Relaxed structures: GaSb/AlAs0.3125Sb0.6875 on In0.55Ga0.45As(001)

Each layer is strained to the substrate's lattice, and an alloy is one quasirandom cell.

Bulk AlAs0.3125Sb0.6875, strained in its (001) plane (16 Al, 5 As and 11 Sb atoms), relaxed in r2SCAN+rVV10:
32
Lattice="8.3297 0 0 0 8.3297 0 0 0 12.2365" pbc="T T T"
Al 0.002 4.178 0.787
Al 4.163 4.163 0.812
Al 4.037 0 0.892
Al 0.12 8.314 0.871
Sb 2.067 4.178 2.382
Sb 6.263 4.187 2.382
As 2.063 8.303 2.396
Sb 6.259 8.311 2.376
Al 1.988 1.983 3.83
Al 6.363 2.093 3.943
Al 2.074 6.332 3.914
Al 6.251 6.239 4.023
As 4.126 6.236 5.345
As 0.049 2.089 5.361
Sb 4.137 2.088 5.353
As 0.035 6.244 5.353
Al 0.013 8.327 6.704
Al 0.104 4.174 6.774
Al 4.161 8.221 6.786
Al 4.052 4.267 6.856
As 2.058 4.186 8.311
Sb 6.262 4.182 8.328
Sb 2.064 8.32 8.336
Sb 6.272 8.315 8.321
Al 2.081 2.196 9.794
Al 2.066 6.143 9.816
Al 6.244 2.069 9.916
Al 6.259 6.264 9.941
Sb 0.04 2.07 11.468
Sb 4.121 2.071 11.471
Sb 0.042 6.261 11.471
Sb 4.12 6.259 11.473

A superlattice of the two layers (24 Al, 9 As, 24 Ga and 39 Sb atoms), relaxed in r2SCAN:
96
Lattice="8.3297 0 0 0 8.3297 0 0 0 37.2658" pbc="T T T"
Ga 0.024 4.176 0.676
Ga 4.142 4.26 0.747
Ga 0.003 8.322 0.727
Ga 4.164 8.244 0.802
Sb 2.066 4.186 2.326
Sb 6.264 4.185 2.282
Sb 2.065 8.311 2.344
Sb 6.266 8.311 2.337
Ga 2.082 2.087 3.893
Ga 6.249 2.095 3.878
Ga 2.059 6.245 3.931
Ga 6.272 6.235 3.915
Sb 4.169 2.087 5.473
Sb 8.326 2.087 5.477
Sb 4.169 6.243 5.48
Sb 8.326 6.243 5.521
Ga 4.168 0.002 7.062
Ga 8.328 0.01 7.075
Ga -0.001 4.155 7.081
Ga 4.166 4.163 7.068
Sb 2.086 0.003 8.654
Sb 6.245 0.003 8.655
Sb 2.086 4.162 8.654
Sb 6.245 4.162 8.655
Ga 2.084 2.085 10.241
Ga 6.246 2.083 10.239
Ga 2.083 6.244 10.238
Ga 6.247 6.246 10.235
Sb 4.168 2.087 11.819
Sb 8.327 2.087 11.822
Sb 4.168 6.242 11.821
Sb 8.327 6.242 11.822
Ga 0.002 0 13.397
Ga 4.164 0.003 13.391
Ga 4.175 4.161 13.413
Ga 8.319 4.164 13.419
Sb 2.087 0.004 14.97
Sb 6.243 0.004 14.969
Sb 2.087 4.16 14.983
Sb 6.243 4.159 15.029
Ga 2.097 6.251 16.546
Ga 6.246 2.048 16.597
Ga 2.082 2.077 16.564
Ga 6.234 6.279 16.577
Sb 0.017 6.284 18.114
Sb 0.017 2.044 18.169
Sb 4.146 2.044 18.174
Sb 4.148 6.281 18.17
Al 0.001 4.192 19.675
Al 4.165 4.163 19.72
Al 0.098 8.298 19.811
Al 4.058 8.327 19.85
Sb 2.062 4.182 21.288
Sb 6.27 4.191 21.297
As 2.057 8.298 21.326
Sb 6.263 8.306 21.342
Al 1.985 1.987 22.756
Al 2.073 6.325 22.848
Al 6.368 2.105 22.881
Al 6.252 6.227 22.969
As 0.053 2.092 24.301
Sb 4.136 2.092 24.287
As 0.038 6.239 24.298
As 4.124 6.231 24.289
Al 0.103 4.173 25.727
Al 4.158 8.222 25.729
Al 0.015 8.327 25.651
Al 4.052 4.263 25.805
As 2.059 4.185 27.263
Sb 6.261 4.18 27.285
Sb 2.066 8.32 27.289
Sb 6.27 8.315 27.272
Al 2.081 2.199 28.753
Al 2.067 6.139 28.773
Al 6.244 2.067 28.878
Al 6.261 6.264 28.902
Sb 0.042 2.076 30.434
Sb 4.117 2.078 30.435
Sb 0.046 6.253 30.436
Sb 4.119 6.252 30.438
Al 0 4.177 32.009
Al 4.162 4.163 32.031
Al 4.027 0.001 32.087
Al 0.13 8.313 32.067
Sb 6.257 8.31 33.545
Sb 2.067 4.181 33.616
Sb 6.261 4.191 33.615
As 2.063 8.303 33.61
Al 1.978 1.975 35.06
Al 6.368 2.063 35.141
Al 2.079 6.342 35.154
Al 6.245 6.275 35.232
As 0.029 2.055 36.577
Sb 4.152 2.06 36.566
As 0.017 6.278 36.564
As 4.144 6.281 36.573
